Relaxed crystal structures

V3AlH (P42/mnm), relaxed in r2SCAN:
{"group": "P4_2/mnm", "cell": {"a": 6.876, "c": 4.845}, "sites": [["V", "4e", 0, 0, 0.2685], ["V", "8i", 0.3843, 0.1278, 0], ["Al", "4g", 0.247, 0.753, 0], ["H", "4f", 0.1261, 0.1261, 0]]}
